Relaxed structures: Fd-3m ZrMo2(100) on Fd-3m HfMo2(100)

1 cell of ZrMo2(100) on 1 of HfMo2(100), with [01-1] along [011]; the film is strained by −0.7% and −0.7% in the plane and +0.5% along its normal. The learned potential PET-MAD placed the film on the substrate, for up to three pairs of terminations. DFT then relaxed up to 6 Å on each side of the interface, with the rest of the substrate held and the rest of the film rigid, and the same atoms of each slab alone.

The interface (7 Hf, 28 Mo and 7 Zr atoms), relaxed in r2SCAN+rVV10:
42
Lattice="5.3282 0 0 0 5.3282 0 0 0 38.4" pbc="T T F"
Mo 2.673 1.129 6.721
Mo 2.672 4.164 6.701
Hf 0.011 0.002 7.575
Mo 1.333 2.67 8.432
Mo 4.009 2.666 8.434
Hf 2.67 5.327 9.418
Mo 0.003 1.328 10.31
Mo 0.003 3.996 10.316
Hf 2.665 2.665 11.259
Mo 1.332 0 12.195
Mo 3.996 0 12.195
Hf 0 2.664 13.137
Mo 2.663 1.336 14.068
Mo 2.663 3.992 14.069
Hf 5.327 0 15.004
Mo 1.331 2.664 15.953
Mo 3.993 2.664 15.953
Hf 2.661 0 16.882
Mo 5.325 1.33 17.822
Mo 5.325 3.998 17.823
Hf 2.66 2.664 18.759
Mo 3.985 0 19.697
Mo 1.334 5.328 19.697
Zr 5.323 2.663 20.648
Mo 2.659 1.336 21.592
Mo 2.659 3.99 21.592
Zr 5.322 5.327 22.546
Mo 1.329 2.663 23.503
Mo 3.988 2.663 23.503
Zr 2.658 5.327 24.445
Mo 5.323 1.331 25.399
Mo 5.322 3.995 25.399
Zr 2.659 2.664 26.352
Mo 1.324 5.325 27.305
Mo 4 5.326 27.307
Zr 5.326 2.663 28.25
Mo 2.666 1.331 29.177
Mo 2.665 3.995 29.183
Zr 0.003 0 30.117
Mo 1.257 2.661 31.021
Mo 4.089 2.671 31.022
Zr 2.664 0.024 31.79

The strained slab of Fd-3m ZrMo2(100) alone (14 Mo and 7 Zr atoms), relaxed in r2SCAN+rVV10:
21
Lattice="5.3282 0 0 0 5.3282 0 0 0 25.6" pbc="T T F"
Mo 1.083 0.002 6.769
Mo 4.222 0.006 6.827
Zr 5.324 2.668 7.625
Mo 2.651 1.362 8.538
Mo 2.651 3.972 8.539
Zr 5.315 0.003 9.559
Mo 1.313 2.667 10.463
Mo 3.991 2.667 10.466
Zr 2.652 0.003 11.436
Mo 5.317 1.335 12.379
Mo 5.316 3.999 12.378
Zr 2.652 2.669 13.331
Mo 1.317 0.002 14.285
Mo 3.993 0.002 14.286
Zr 5.32 2.667 15.229
Mo 2.66 1.336 16.156
Mo 2.658 3.999 16.163
Zr 5.325 0.004 17.096
Mo 1.25 2.665 18
Mo 4.083 2.676 18.002
Zr 2.658 0.028 18.769

The interface (7 Hf, 28 Mo and 7 Zr atoms), relaxed in r2SCAN+rVV10:
42
Lattice="5.3282 0 0 0 5.3282 0 0 0 38.4" pbc="T T F"
Hf 0.024 2.668 6.696
Mo 2.662 1.257 7.439
Mo 2.671 4.07 7.441
Hf 0.009 0.003 8.364
Mo 1.336 2.664 9.284
Mo 4.005 2.664 9.278
Hf 2.667 0.001 10.201
Mo 0.001 1.327 11.139
Mo 0.001 3.995 11.139
Hf 2.664 2.664 12.073
Mo 1.332 0 13.015
Mo 3.996 0 13.015
Hf 5.327 2.664 13.953
Mo 2.662 1.337 14.882
Mo 2.662 3.993 14.882
Hf 5.325 0.001 15.823
Mo 1.328 2.666 16.765
Mo 3.992 2.666 16.766
Hf 2.659 0.002 17.697
Mo 5.322 1.33 18.64
Mo 5.322 4.004 18.64
Zr 2.656 2.667 19.588
Mo 1.327 0.003 20.535
Mo 3.984 0.003 20.535
Zr 5.319 2.668 21.485
Mo 2.654 1.338 22.436
Mo 2.654 3.999 22.436
Zr 5.317 0.004 23.394
Mo 1.325 2.669 24.343
Mo 3.982 2.669 24.343
Zr 2.654 0.005 25.291
Mo 5.318 1.337 26.244
Mo 5.317 4 26.244
Zr 2.656 2.671 27.196
Mo 1.326 0.005 28.159
Mo 3.987 0.005 28.161
Zr 5.323 2.669 29.063
Mo 2.658 1.338 30.058
Mo 2.654 3.997 30.06
Zr 5.323 0.008 30.943
Mo 1.157 2.672 31.793
Mo 4.163 2.671 31.768

The strained slab of Fd-3m ZrMo2(100) alone (14 Mo and 7 Zr atoms), relaxed in r2SCAN+rVV10:
21
Lattice="5.3282 0 0 0 5.3282 0 0 0 25.6" pbc="T T F"
Zr 2.636 2.692 6.79
Mo 1.228 0.021 7.572
Mo 4.046 0.02 7.57
Zr 5.301 2.682 8.526
Mo 2.637 1.35 9.407
Mo 2.637 4.016 9.409
Zr 5.301 0.017 10.367
Mo 1.313 2.681 11.326
Mo 3.96 2.681 11.325
Zr 2.638 0.016 12.267
Mo 5.302 1.347 13.22
Mo 5.301 4.011 13.22
Zr 2.64 2.682 14.172
Mo 1.31 0.015 15.135
Mo 3.971 0.015 15.137
Zr 5.307 2.68 16.039
Mo 2.642 1.349 17.034
Mo 2.638 4.008 17.036
Zr 5.308 0.018 17.919
Mo 4.147 2.682 18.745
Mo 1.141 2.683 18.77

The interface (7 Hf, 28 Mo and 7 Zr atoms), relaxed in r2SCAN+rVV10:
42
Lattice="5.3282 0 0 0 5.3282 0 0 0 38.4" pbc="T T F"
Mo 2.658 1.357 6.513
Hf 0.003 0.067 7.282
Mo 3.989 2.65 8.022
Mo 1.343 2.651 8.026
Hf 2.667 0.009 8.995
Mo 0.002 3.992 9.884
Mo 0.002 1.338 9.956
Hf 2.663 2.676 10.864
Mo 1.332 0 11.79
Mo 3.996 0 11.79
Hf 0 2.664 12.732
Mo 2.659 1.324 13.681
Mo 2.661 3.998 13.657
Hf 5.318 0 14.625
Mo 1.301 2.653 15.506
Mo 4 2.676 15.544
Hf 2.667 5.311 16.463
Mo 5.317 1.334 17.543
Mo 5.275 4.074 17.475
Hf 2.519 2.561 18.071
Mo 1.662 4.94 19.314
Mo 4.126 0.627 19.726
Mo 4.348 3.288 19.871
Zr 1.523 2.002 20.884
Mo 0.243 4.67 21.758
Mo 2.919 4.683 21.818
Zr 4.229 2 22.709
Mo 1.566 0.68 23.683
Mo 1.578 3.342 23.697
Zr 4.24 4.677 24.619
Mo 0.242 2.017 25.579
Mo 2.906 2.016 25.579
Zr 1.575 4.68 26.532
Mo 4.237 0.693 27.487
Mo 4.237 3.345 27.485
Zr 1.574 2.02 28.43
Mo 0.242 4.688 29.357
Mo 2.906 4.686 29.363
Zr 4.239 2.025 30.297
Mo 1.582 0.783 31.202
Mo 1.572 3.279 31.201
Zr 4.263 4.686 31.969
